Relaxed surfaces of NAlSiTe2 (P3m1)

Miller indices refer to the conventional cell with roughly a = 4.0 Å, c = 9.4 Å. A slab's termination, or an adsorbate's site, needn't be the most stable one. Unless it was free, the lattice is the bulk crystal's, which may come from another functional.

A (0001) slab (2 Al, 2 N, 2 Si and 4 Te atoms), relaxed in r2SCAN+rVV10 with the first 4 atoms held:
10
Lattice="3.9997 0 0 -1.9999 3.4639 0 0 0 29.5745" pbc="T T F"
Al 0 0 11.788
Te 0 2.309 13.072
Te 2 1.155 16.502
Si 0 0 17.853
Te 2 1.155 7.131
Si 0 0 8.476
N 0 0 10.043
N 0 0 19.421
Al 0 0 21.166
Te 0 2.309 22.465

A (11-20) slab (6 Al, 6 N, 6 Si and 12 Te atoms), relaxed in r2SCAN+rVV10 with the first 10 atoms held:
30
Lattice="6.9278 0 0 0 9.3725 0 0 0 24.2594" pbc="T T F"
N 0 0.04 11.13
Al 0 1.778 11.13
Te 2.309 3.062 11.13
Te 4.619 6.492 11.13
Si 0 7.843 11.13
N 3.464 0.04 13.13
Al 3.464 1.778 13.13
Te 5.773 3.062 13.13
Te 1.155 6.492 13.13
Si 3.464 7.843 13.13
Te 2.499 2.865 6.911
N 0.189 9.023 7.062
Te 4.37 6.581 7.21
Si 6.564 7.643 7.596
Al 1.293 0.81 7.839
Te 6.061 2.562 8.824
N 2.773 0.121 8.903
Al 3.574 1.813 9.03
Si 3.195 7.902 9.092
Te 1.105 6.272 9.24
Te 4.569 6.272 15.019
Al 0.11 1.813 15.23
Si 6.659 7.902 15.168
N 6.236 0.121 15.356
Te 2.597 2.562 15.435
Al 4.757 0.81 16.421
Si 3.1 7.643 16.664
Te 0.906 6.581 17.049
N 3.653 9.023 17.198
Te 5.963 2.865 17.349

A (10-13) slab (12 Al, 12 N, 12 Si and 24 Te atoms), relaxed in r2SCAN+rVV10 with the first 24 atoms held:
60
Lattice="7.9995 0 0 1.9999 13.9939 0 0 0 28.3157" pbc="T T F"
Si 4 0.108 11.77
Si 7.999 0.108 11.77
Al 2 4.896 11.906
Al 6 4.896 11.906
Te 2 11.483 12.313
Te 6 11.483 12.313
N 4 1.16 12.936
N 7.999 1.16 12.936
Te 4 4.898 13.633
Te 7.999 4.898 13.633
Si 4 11.53 14.09
Si 7.999 11.53 14.09
Al 4 2.323 14.226
Al 7.999 2.323 14.226
Te 4 8.911 14.633
Te 7.999 8.911 14.633
N 4 12.582 15.256
N 7.999 12.582 15.256
Te 2 2.326 15.953
Te 6 2.326 15.953
Si 2 8.958 16.41
Si 6 8.958 16.41
Al 4 13.745 16.546
Al 7.999 13.745 16.546
Te 3.986 8.319 7.07
Al 6.416 7.704 7.441
Te 3.445 3.653 7.596
Te 7.344 2.743 7.774
Te 8.099 9.489 8.046
N 7.035 6.279 8.447
N 4.521 5.137 8.487
Si 6.203 4.861 8.823
Al 3.99 6.791 9.137
Si 1.621 2.911 9.301
Al 7.883 7.433 9.618
Si 5.437 2.504 9.806
Te 1.996 0.198 9.999
Te 8.032 13.597 10.196
N 6.149 3.99 10.358
N 1.71 3.8 10.61
Te 2.106 7.363 10.964
Te 5.775 7.491 11.263
Te 1.877 6.179 16.432
Te 5.892 6.344 16.722
N 9.184 10.056 17.39
N 6.336 9.818 17.737
N 3.373 8.583 17.85
Si 3.68 6.919 18.047
Te 5.94 13.713 18.309
Te 2.008 13.819 18.315
Si 8.035 6.303 18.367
Al 7.932 9.252 18.551
Al 1.668 11.304 18.608
Al 5.855 11.167 18.835
N 8.179 7.644 19.219
Te 8.042 4.014 19.394
Te 3.643 9.773 19.535
Te 3.896 5.683 20.209
Te 7.85 11.001 20.571
Si 2.177 3.892 20.683

A (11-21) slab (12 Al, 12 N, 12 Si and 24 Te atoms), relaxed in r2SCAN+rVV10 with the first 22 atoms held:
60
Lattice="10.1903 0 0 -4.7098 13.0305 0 0 0 25.9951" pbc="T T F"
Te 5.186 0.647 11.042
Te 2.831 7.162 11.042
Si 4.859 5.439 11.324
Si 2.504 11.955 11.324
N 6.302 5.961 11.651
N 3.948 12.476 11.651
Al 0.065 0.024 12.014
Al -2.29 6.539 12.014
Te -0.324 4.794 12.282
Te -2.679 11.309 12.282
Te 3.616 3.763 12.998
Te 1.261 10.278 12.998
Si 5.644 2.04 13.279
Si 3.289 8.555 13.279
N 7.087 2.562 13.607
N 4.733 9.077 13.607
Al 8.686 3.139 13.97
Al 6.331 9.655 13.97
Te 0.461 1.394 14.238
Te -1.894 7.91 14.238
Te 4.401 0.363 14.953
Te 2.046 6.878 14.953
Te 6.001 1.09 7.173
Si 5.628 7.68 7.336
N 7.13 7.187 7.396
N 9.589 0.678 7.469
Te -0.018 4.811 7.926
Si 8.278 1.38 8.035
Te -2.173 11.408 7.953
Al 0.824 0.18 8.336
Al -1.665 6.683 8.313
Te 4.611 4.228 9.082
Te 2.243 10.681 9.087
Si 6.22 2.342 9.354
N 7.949 2.403 9.398
N 5.581 9.227 9.841
Al -0.746 3.398 9.985
Si 4.012 9.203 9.991
Al -3.008 9.988 9.988
Te -1.038 8.211 10.304
Te 1.308 1.744 10.369
Si 1.81 12.051 15.399
Si 4.121 5.337 15.482
N 7.745 0.095 15.816
Al 7.112 1.902 15.941
N 5.412 6.272 15.946
Al 7.259 6.18 16.081
Al 4.881 12.877 16.118
Te -1.404 4.032 16.377
Te 6.22 10.654 16.378
Si 2.474 8.6 16.832
Te 2.639 3.836 16.885
Te 0.755 10.37 17.042
N 5.915 2.366 17.14
Si 4.348 2.013 17.224
Al 5.322 7.756 17.169
N 3.752 8.364 17.733
Te 0.475 1.25 18.243
Te -2.616 7.444 18.311
Te 3.044 0.308 18.594
